Relaxed surfaces of Ti2Co2SnTe (I-42d)

Miller indices refer to the conventional cell with roughly a = 5.8 Å, c = 11.7 Å. A slab's termination, or an adsorbate's site, needn't be the most stable one. Unless it was free, the lattice is the bulk crystal's, which may come from another functional.

A (112) slab (16 Co, 8 Sn, 8 Te and 16 Ti atoms), relaxed in r2SCAN+rVV10 with the first 24 atoms held:
48
Lattice="7.1582 0 0 0 8.258 0 0 0 26.5294" pbc="T T F"
Ti 7.13 4.129 10.723
Ti 3.551 6.193 10.723
Ti 0.041 0 10.772
Ti 3.62 2.064 10.772
Co 1.228 2.112 11.552
Co 4.752 4.176 11.629
Co 1.173 6.146 11.629
Co 4.807 8.211 11.552
Sn 2.395 0 12.434
Sn 5.974 2.064 12.434
Te 2.395 4.129 12.434
Te 5.974 6.193 12.434
Ti 4.748 0 14.096
Ti 1.169 2.064 14.096
Ti 4.818 4.129 14.145
Ti 1.239 6.193 14.145
Co 2.425 4.082 14.925
Co 6.005 6.241 14.925
Co 2.371 0.047 15.002
Co 5.95 2.017 15.002
Te 0.013 0 15.807
Te 3.592 2.064 15.807
Sn 0.013 4.129 15.807
Sn 3.592 6.193 15.807
Ti 5.941 2.096 7.465
Ti 2.419 4.168 7.476
Ti 5.998 6.155 7.476
Ti 2.362 8.226 7.465
Co 7.148 0.046 8.238
Co 3.569 2.019 8.238
Co 0.016 4.09 8.193
Co 3.595 6.233 8.193
Te 1.208 2.07 9.034
Te 4.787 8.252 9.034
Sn 4.766 4.131 9.058
Sn 1.187 6.192 9.058
Ti 5.996 2.092 17.536
Ti 2.375 4.156 17.51
Ti 5.954 6.167 17.51
Ti 2.417 8.23 17.536
Co 3.592 2.084 18.26
Co 0.013 8.238 18.26
Co 7.154 4.156 18.374
Co 3.575 6.166 18.374
Sn 4.795 0.016 19.033
Sn 1.216 2.048 19.033
Te 4.769 4.117 19.173
Te 1.19 6.206 19.173

A (110) slab (12 Co, 6 Sn, 6 Te and 12 Ti atoms), relaxed in r2SCAN+rVV10:
36
Lattice="7.1582 0 0 -2.3948 6.7457 0 0 0 25.1174" pbc="T T F"
Te -1.111 3.304 7.201
Sn 1.302 6.668 7.157
Ti 1.308 1.546 7.515
Co 3.594 2.52 7.623
Ti 3.625 5.063 7.606
Co -1.18 5.884 7.555
Ti 4.744 1.723 9.382
Co 0.02 2.564 9.39
Ti -0.114 5.12 9.391
Sn 7.107 0.057 9.549
Te 2.313 3.404 9.505
Co 2.367 5.865 9.473
Te 3.55 0.022 11.492
Co 3.51 2.521 11.497
Sn 5.935 3.392 11.489
Ti 3.583 5.048 11.547
Ti 1.134 1.735 11.559
Co -1.205 5.963 11.608
Co 2.374 5.963 13.51
Te 7.129 0.022 13.625
Ti 4.714 1.735 13.559
Co -0.069 2.521 13.62
Sn 2.356 3.392 13.628
Ti 0.004 5.048 13.57
Sn 3.528 0.057 15.569
Te 5.892 3.404 15.613
Co -1.212 5.865 15.644
Ti 1.165 1.723 15.736
Co 3.599 2.564 15.727
Ti 3.466 5.12 15.727
Co 0.015 2.52 17.494
Ti 0.045 5.063 17.511
Ti 4.887 1.546 17.602
Co 2.399 5.884 17.562
Te 2.468 3.304 17.916
Sn -2.277 6.668 17.96

A (001) slab (8 Co, 4 Sn, 4 Te and 8 Ti atoms), relaxed in r2SCAN+rVV10:
24
Lattice="5.8393 0 0 0 5.8393 0 0 0 26.3946" pbc="T T F"
Co 1.515 1.408 7.679
Sn 5.7 3.062 8.616
Te 3.067 5.69 8.738
Ti 0.136 0.144 8.893
Ti 2.788 2.792 8.948
Co 4.397 1.414 10.296
Co 1.44 4.443 10.295
Ti 0.007 2.918 11.618
Ti 2.911 0.015 11.734
Te 5.834 -0.001 11.784
Sn 2.923 2.93 11.772
Co 1.403 1.461 13.198
Co 4.436 4.38 13.197
Sn 2.916 0.01 14.622
Te 0.005 2.919 14.611
Ti 2.928 2.935 14.66
Ti 5.833 5.837 14.777
Co 4.399 1.524 16.1
Co 1.442 4.334 16.099
Ti 3.052 5.711 17.447
Ti 5.703 3.064 17.502
Te 2.772 2.77 17.657
Sn 0.14 0.143 17.778
Co 4.324 4.327 18.716

A (101) slab (16 Co, 8 Sn, 8 Te and 16 Ti atoms), relaxed in r2SCAN+rVV10:
48
Lattice="5.8393 0 0 0 13.0714 0 0 0 25.1485" pbc="T T F"
Co 1.58 9.608 7.592
Te 3.213 7.749 7.781
Te 0.111 1.374 7.884
Ti 2.939 1.406 8.279
Ti 0.224 8.028 8.286
Co 4.285 12.662 8.733
Co 1.539 6.004 8.76
Sn 2.968 3.976 9.205
Sn 5.738 10.636 9.191
Ti 0.009 3.927 9.363
Ti 2.809 10.449 9.353
Co 1.418 2.003 10.016
Co 4.345 8.539 9.985
Ti 2.835 6.56 10.506
Ti 5.731 0.034 10.553
Sn 5.765 6.51 10.652
Sn 2.811 13.037 10.715
Co 4.392 4.512 11.304
Co 1.393 11.057 11.313
Ti 5.793 9.154 11.827
Ti 2.911 2.607 11.88
Te 2.878 9.152 11.938
Te 5.826 2.61 11.978
Co 4.4 0.672 12.581
Co 1.48 7.189 12.567
Te 2.906 5.251 13.17
Te 5.798 11.781 13.21
Ti 5.831 5.255 13.268
Ti 2.873 11.779 13.322
Co 1.473 3.349 13.844
Co 4.313 9.876 13.835
Sn 5.731 7.896 14.434
Sn 2.845 1.351 14.497
Ti 5.754 1.301 14.643
Ti 2.811 7.827 14.595
Co 4.338 5.859 15.132
Co 1.425 12.394 15.164
Ti 2.929 3.934 15.786
Ti 5.728 10.484 15.795
Sn 0.049 3.886 15.943
Sn 2.818 10.296 15.958
Co 4.458 1.857 16.388
Co 1.366 8.27 16.415
Ti 0.019 6.455 16.87
Ti 3.144 12.905 16.862
Te 3.031 6.488 17.264
Te 0.293 0.112 17.367
Co 4.5 11.325 17.557

A (102) slab (20 Co, 10 Sn, 10 Te and 20 Ti atoms), relaxed in r2SCAN+rVV10:
60
Lattice="5.8393 0 0 0 16.5273 0 0 0 23.0586" pbc="T T F"
Te 0.098 4.18 7.229
Te 0.103 8.277 7.225
Sn 0.078 12.352 7.207
Sn 0.067 16.518 7.201
Ti 2.994 0.055 7.542
Co 4.406 2.134 7.531
Ti 2.991 8.22 7.54
Ti 3.037 12.355 7.487
Ti 2.962 4.168 7.591
Co 4.419 6.228 7.568
Co 4.369 10.264 7.608
Co 4.362 14.437 7.593
Ti 5.754 2.059 9.358
Co 1.469 8.311 9.42
Ti 5.774 10.329 9.448
Co 1.538 12.383 9.424
Ti 5.765 14.422 9.353
Sn 2.844 2.073 9.51
Co 1.401 4.147 9.456
Sn 2.845 6.204 9.535
Ti 5.758 6.251 9.452
Te 2.859 10.33 9.508
Te 2.852 14.461 9.485
Co 1.464 16.488 9.462
Ti 2.901 0.032 11.54
Te 5.816 0.003 11.516
Co 4.398 2.072 11.529
Ti 2.901 4.111 11.518
Te 5.816 4.14 11.543
Ti 2.915 8.243 11.52
Co 4.28 10.335 11.529
Ti 2.915 12.428 11.539
Sn 5.829 12.401 11.506
Co 4.337 14.506 11.471
Co 4.337 6.165 11.588
Sn 5.829 8.269 11.553
Sn 2.844 2.07 13.549
Sn 2.845 14.467 13.523
Co 1.464 4.182 13.596
Te 2.852 6.209 13.574
Co 1.538 8.288 13.635
Te 2.859 10.341 13.551
Ti 5.774 10.342 13.611
Co 1.469 12.36 13.639
Ti 5.758 14.42 13.607
Co 1.401 16.524 13.603
Ti 5.754 2.085 13.7
Ti 5.765 6.249 13.706
Co 4.406 2.009 15.528
Ti 2.994 4.088 15.516
Co 4.362 6.234 15.466
Co 4.369 10.406 15.451
Ti 2.991 12.45 15.518
Co 4.419 14.442 15.491
Ti 2.962 16.503 15.468
Ti 3.037 8.316 15.572
Te 0.103 12.394 15.834
Te 0.098 16.49 15.83
Sn 0.067 4.152 15.857
Sn 0.078 8.319 15.852

A (100) slab (16 Co, 8 Sn, 8 Te and 16 Ti atoms), relaxed in r2SCAN+rVV10 with the first 20 atoms held:
48
Lattice="5.8393 0 0 0 11.6946 0 0 0 26.4456" pbc="T T F"
Te 2.92 0 11.729
Te 0 2.924 11.729
Ti 2.92 2.966 11.729
Sn 2.92 5.847 11.729
Ti 0 5.89 11.729
Ti 2.92 8.729 11.729
Sn 0 8.771 11.729
Ti 0 11.652 11.729
Co 4.379 1.462 13.122
Co 1.393 4.385 13.189
Co 1.527 10.233 13.189
Co 4.379 7.309 13.256
Sn 0 0 14.649
Ti 2.92 0.042 14.649
Ti 0 2.881 14.649
Sn 2.92 2.924 14.649
Te 0 5.847 14.649
Ti 2.92 5.805 14.649
Ti 0 8.813 14.649
Te 2.92 8.771 14.649
Co 1.571 4.438 7.679
Co 1.348 10.18 7.679
Sn 5.603 0.187 8.681
Sn 3.156 2.737 8.681
Te 5.755 5.972 8.677
Te 3.004 8.646 8.677
Ti 0.277 3.016 8.914
Ti 2.88 5.646 8.917
Ti 0.04 8.972 8.917
Ti 2.642 11.603 8.914
Co 1.46 7.309 10.235
Co 1.46 1.462 10.327
Co 4.463 4.373 10.278
Co 4.296 10.245 10.278
Co 1.46 7.309 16.039
Co 1.46 1.462 16.133
Co 4.44 4.387 16.091
Co 4.319 10.231 16.091
Ti 5.705 0.062 17.442
Ti 3.054 2.862 17.442
Ti 5.728 6.034 17.519
Ti 3.031 8.584 17.519
Te 0.142 3.052 17.686
Sn 2.791 5.711 17.687
Sn 0.129 8.908 17.687
Te 2.777 11.566 17.686
Co 4.379 1.462 18.618
Co 4.379 7.309 18.8

A (103) slab (32 Co, 16 Sn, 16 Te and 32 Ti atoms), relaxed in r2SCAN+rVV10:
96
Lattice="5.8393 0 0 0 21.0627 0 0 0 27.6685" pbc="T T F"
Sn 0.255 11.378 7.518
Sn 3.081 0.803 7.603
Co 4.428 9.425 7.562
Ti 0.155 0.764 8.005
Ti 3.175 11.274 7.992
Co 1.471 2.799 8.311
Co 4.513 13.361 8.32
Te 2.978 4.889 8.407
Te 0.131 15.468 8.398
Ti 0.005 4.844 8.735
Ti 2.996 15.399 8.764
Co 1.413 6.787 9.054
Co 4.406 17.369 9.091
Te 0.02 19.393 9.322
Te 2.847 8.803 9.355
Ti 5.78 8.973 9.351
Ti 2.924 19.498 9.377
Co 4.393 0.315 9.839
Co 1.5 10.868 9.814
Ti 2.824 2.422 10.086
Ti 5.791 12.95 10.066
Sn 2.879 12.963 10.233
Sn 5.751 2.422 10.258
Co 4.295 4.464 10.587
Co 1.433 15.019 10.578
Ti 2.806 6.463 10.983
Sn 5.728 6.521 11.019
Ti 5.768 17.025 10.993
Sn 2.856 17.067 11.04
Co 4.336 8.595 11.37
Co 1.457 19.133 11.371
Te 2.901 0.037 11.824
Ti 2.903 10.546 11.828
Te 5.825 10.556 11.799
Ti 5.822 0.008 11.857
Co 1.476 2.028 12.231
Co 4.427 12.569 12.227
Te 2.868 4.052 12.61
Ti 5.79 4.053 12.595
Ti 2.916 14.584 12.592
Te 5.832 14.589 12.598
Co 1.396 6.023 13.054
Co 4.359 16.559 13.063
Sn 2.87 8.098 13.41
Ti 5.795 8.104 13.388
Ti 2.899 18.64 13.412
Sn 5.818 18.639 13.427
Co 1.368 10.143 13.827
Co 4.288 20.672 13.841
Sn 2.898 12.177 14.241
Ti 2.875 1.649 14.28
Sn 5.79 1.655 14.258
Ti 5.819 12.175 14.256
Co 4.315 3.73 14.614
Co 1.44 14.257 14.605
Ti 2.871 5.7 15.073
Te 5.788 5.701 15.059
Te 2.912 16.227 15.071
Ti 5.835 16.232 15.076
Co 4.396 7.725 15.438
Co 1.508 18.247 15.441
Ti 2.902 9.745 15.812
Te 5.821 9.716 15.845
Ti 5.823 20.27 15.841
Te 2.905 20.26 15.87
Co 1.416 1.158 16.299
Co 4.376 11.683 16.297
Sn 2.808 3.232 16.649
Sn 5.776 13.749 16.629
Ti 5.726 3.291 16.686
Ti 2.848 13.791 16.675
Co 1.375 5.289 17.081
Co 4.353 15.797 17.09
Sn 2.832 7.332 17.41
Sn 5.798 17.852 17.436
Ti 5.744 7.331 17.582
Ti 2.871 17.866 17.602
Co 1.474 9.438 17.829
Co 4.42 19.947 17.855
Ti 2.86 0.78 18.318
Te 5.767 0.951 18.313
Ti 0.005 11.318 18.292
Te 2.94 11.423 18.347
Co 4.333 2.966 18.614
Co 1.487 13.447 18.578
Ti 2.925 4.909 18.933
Ti 0.077 15.417 18.905
Te 0.059 4.865 19.261
Te 3.051 15.348 19.271
Co 1.594 17.455 19.348
Co 4.39 6.954 19.357
Ti 3.074 8.989 19.663
Ti 0.255 19.542 19.677
Co 1.508 0.328 20.106
Sn 0.161 8.951 20.066
Sn 3.174 19.437 20.151

A (111) slab (24 Co, 12 Sn, 12 Te and 24 Ti atoms), relaxed in r2SCAN+rVV10 with the first 28 atoms held:
72
Lattice="8.258 0 0 -4.129 12.4021 0 0 0 26.3944" pbc="T T F"
Ti 2.064 4.787 11.243
Ti 6.193 4.866 11.272
Sn 0 11.027 11.258
Te 4.129 11.027 11.258
Co 0.047 6.221 11.699
Co 4.082 6.189 11.789
Ti 4.129 1.342 12.217
Ti 0 1.422 12.245
Sn -2.064 7.583 12.231
Te 2.064 7.583 12.231
Co 6.146 2.776 12.673
Co 2.112 2.745 12.762
Sn 0 4.139 13.204
Te 4.129 4.139 13.204
Ti -2.064 10.3 13.19
Ti 2.064 10.38 13.218
Co 4.176 11.734 13.646
Co -0.047 11.703 13.736
Te 2.064 0.695 14.178
Sn 6.193 0.695 14.178
Ti 0 6.856 14.164
Ti 4.129 6.936 14.192
Co 2.017 8.29 14.62
Co -2.017 8.259 14.709
Ti 6.193 3.412 15.137
Ti 2.064 3.492 15.165
Te 0 9.653 15.151
Sn 4.129 9.653 15.151
Ti 6.164 6.19 7.605
Ti 2.094 6.253 7.574
Co 4.183 7.513 7.984
Co -0.046 7.487 8.063
Sn 2.064 9.021 8.213
Te -2.056 9.098 8.199
Ti 0.038 2.706 8.425
Ti 4.08 2.765 8.416
Co 2.022 4.122 8.804
Co 6.238 4.115 8.865
Te 0.011 5.443 9.338
Ti 2.041 11.7 9.346
Ti -2.027 11.79 9.33
Sn 4.118 5.43 9.363
Co -0.031 0.683 9.824
Co 4.154 0.716 9.766
Ti 4.161 8.214 10.223
Ti -0.03 8.295 10.246
Te 6.189 2.049 10.257
Sn 2.065 2.053 10.298
Co -2.106 9.695 10.716
Co 2.107 9.666 10.788
Co 4.167 4.878 15.604
Co -0.038 4.83 15.683
Te -2.044 6.185 16.058
Sn 2.043 6.21 16.051
Ti 8.224 0.002 16.157
Ti 4.153 0.082 16.172
Co 2.039 1.382 16.532
Co 6.215 1.383 16.652
Ti 2.105 8.887 17.131
Te 0.014 2.769 17.196
Sn 4.116 2.776 17.161
Ti -2.099 8.932 17.151
Co 0.011 10.29 17.522
Co 4.1 10.316 17.643
Ti 4.113 5.58 17.874
Sn -2.05 11.669 17.916
Ti 0.034 5.525 17.991
Te 2.046 11.676 18.067
Co -2.078 6.885 18.361
Co 2.077 6.923 18.448
Sn -0.013 8.201 18.973
Te 4.15 8.201 19.158
